Relaxed surfaces of WZr2Cd2 (I4/mmm)

Miller indices refer to the conventional cell with roughly a = 3.3 Å, c = 18.7 Å. A slab's termination, or an adsorbate's site, needn't be the most stable one. Unless it was free, the lattice is the bulk crystal's, which may come from another functional.

A (001) slab (4 Cd, 2 W and 4 Zr atoms), relaxed in r2SCAN:
10
Lattice="3.4122 0 0 0 3.4122 0 0 0 30.9744" pbc="T T F"
Cd 0 0 7.519
Zr 1.706 1.706 9.521
W 0 0 11.095
Zr 1.706 1.706 12.639
Cd 0 0 14.647
Cd 1.706 1.706 16.328
Zr 0 0 18.336
W 1.706 1.706 19.88
Zr 0 0 21.453
Cd 1.706 1.706 23.456
